Relaxed crystal structures

WMo2Se6 (Cmcm), relaxed in r2SCAN+D4:
{"group": "Cmcm", "cell": {"a": 9.926, "b": 5.731, "c": 13.179}, "sites": [["W", "4c", 0, 0.3333, 0.25], ["Mo", "8g", 0.3333, 0.3333, 0.25], ["Se", "8f", 0, 0.3338, 0.6243], ["Se", "16h", 0.3335, 0.3331, 0.6243]]}

MoSe3 (Amm2), relaxed in r2SCAN+D4:
{"group": "Amm2", "cell": {"a": 6.694, "b": 8.807, "c": 7.144}, "sites": [["Mo", "4c", 0.2175, 0, 0.5], ["Se", "2a", 0, 0, 0.7765], ["Se", "4d", 0, 0.1333, 0.2549], ["Se", "2b", 0.5, 0, 0.747], ["Se", "4e", 0.5, 0.1348, 0.3069]]}

Mo2SiSe6 (P2), relaxed in r2SCAN+D4:
{"group": "P2", "cell": {"a": 6.584, "b": 5.771, "c": 12.526, "beta": 97.5}, "sites": [["Mo", "1a", 0, 0, 0], ["Mo", "1c", 0.5, -0.0008, 0], ["Mo", "2e", 0.2498, 0.4996, -0.0006], ["Se", "2e", 0.0337, 0.3329, 0.1333], ["Se", "2e", 0.5321, 0.3314, 0.1331], ["Se", "2e", 0.2832, 0.8312, 0.1329], ["Se", "2e", 0.7833, 0.8331, 0.1335], ["Si", "1b", 0, 0.2805, 0.5], ["Si", "1b", 0, 0.7805, 0.5], ["Se", "2e", 0.7832, 0.5306, 0.4017], ["Se", "2e", 0.1685, 0.0306, 0.402]]}

Ge3Mo4Se11 (P3), relaxed in r2SCAN+D4:
{"group": "P3", "cell": {"a": 6.555, "c": 11.732}, "sites": [["Mo", "1a", 0, 0, 0], ["Mo", "3d", 0.4998, 0.0005, 0], ["Se", "1c", "2/3", "1/3", 0.1427], ["Se", "1c", "2/3", "1/3", 0.8575], ["Se", "3d", 0.1681, 0.3335, 0.1417], ["Se", "3d", 0.1663, 0.3335, 0.8581], ["Ge", "3d", 0.3352, 0.0017, 0.4371], ["Se", "3d", 0.6668, -0.0002, 0.5544]]}

Mo4As2Se11 (P3), relaxed in r2SCAN+D4:
{"group": "P3", "cell": {"a": 6.585, "c": 11.387}, "sites": [["Mo", "1a", 0, 0, 0], ["Mo", "3d", 0.4999, 0.0005, 0.0004], ["Se", "1c", "2/3", "1/3", 0.1471], ["Se", "1c", "2/3", "1/3", 0.854], ["Se", "3d", 0.1669, 0.3328, 0.1457], ["Se", "3d", 0.1675, 0.3337, 0.8545], ["As", "1a", 0, 0, 0.4144], ["As", "1b", "1/3", "2/3", 0.415], ["Se", "3d", 0.0404, 0.333, 0.5243]]}

WMo2Se6 (P-62m), relaxed in r2SCAN+D4:
{"group": "P-62m", "cell": {"a": 5.726, "c": 7.196}, "sites": [["W", "1a", 0, 0, 0], ["Mo", "2c", "1/3", "2/3", 0], ["Se", "6i", 0.3329, 0, 0.2304]]}

Mo3B2Se9 (P-62m), relaxed in r2SCAN+D4:
{"group": "P-62m", "cell": {"a": 5.776, "c": 10.26}, "sites": [["Mo", "1a", 0, 0, 0], ["Mo", "2c", "1/3", "2/3", 0], ["Se", "6i", 0.3331, 0, 0.1605], ["B", "2d", "1/3", "2/3", 0.5], ["Se", "3g", 0.6748, 0, 0.5]]}
